Relaxed crystal structures

SnGeS3 (P21/c), relaxed in PBE:
{"group": "P2_1/c", "cell": {"a": 7.928, "b": 10.701, "c": 6.923, "beta": 105.22}, "sites": [["Sn", "4e", 0.1182, 0.0666, 0.2787], ["Ge", "4e", 0.2944, 0.7199, 0.4842], ["S", "4e", 0.0525, 0.6649, 0.905], ["S", "4e", 0.2052, 0.5215, 0.4269], ["S", "4e", 0.5208, 0.2328, 0.7052]]}

GeS (Pnma), relaxed in PBE:
{"group": "Pnma", "cell": {"a": 10.783, "b": 3.665, "c": 4.46}, "sites": [["Ge", "4c", 0.1259, 0.25, 0.1352], ["S", "4c", 0.847, 0.25, 0.5029]]}

SnS (Fm-3m), relaxed in PBE:
{"group": "Fm-3m", "cell": {"a": 5.848}, "sites": [["Sn", "4a", 0, 0, 0], ["S", "4b", 0.5, 0.5, 0.5]]}

GeS (R3m), relaxed in PBE:
{"group": "R3m", "cell": {"a": 3.809, "c": 10.069}, "sites": [["Ge", "3a", 0, 0, 0], ["S", "3a", 0, 0, 0.4619]]}

GeS (Fm-3m), relaxed in PBE:
{"group": "Fm-3m", "cell": {"a": 5.434}, "sites": [["Ge", "4a", 0, 0, 0], ["S", "4b", 0.5, 0.5, 0.5]]}

Ag4GeS4 (P-421c), relaxed in PBE:
{"group": "P-42_1c", "cell": {"a": 7.374, "c": 6.691}, "sites": [["Ge", "2a", 0, 0, 0], ["S", "8e", 0.0613, 0.2451, 0.1934], ["Ag", "8e", 0.2313, 0.554, 0.0595]]}

Ag3GeS3 (R-3), relaxed in PBE:
{"group": "R-3", "cell": {"a": 11.706, "c": 9.59}, "sites": [["Ge", "6c", 0, 0, 0.1296], ["S", "18f", 0.1583, -0.0433, 0.2023], ["Ag", "18f", 0.355, 0.1468, 0.3086]]}

Sn2S3 (Pnma), relaxed in PBE:
{"group": "Pnma", "cell": {"a": 9.304, "b": 3.801, "c": 14.456}, "sites": [["Sn", "4c", 0.1593, 0.25, 0.0496], ["Sn", "4c", 0.4659, 0.75, 0.1635], ["S", "4c", 0.9821, 0.75, 0.105], ["S", "4c", 0.3308, 0.75, 0.9954], ["S", "4c", 0.2785, 0.25, 0.2075]]}

Ag4GeS4 (I-4), relaxed in PBE:
{"group": "I-4", "cell": {"a": 6.771, "c": 8.291}, "sites": [["Ge", "2a", 0, 0, 0], ["S", "8g", 0.2198, 0.1717, 0.1509], ["Ag", "8g", 0.2849, -0.0276, 0.572]]}
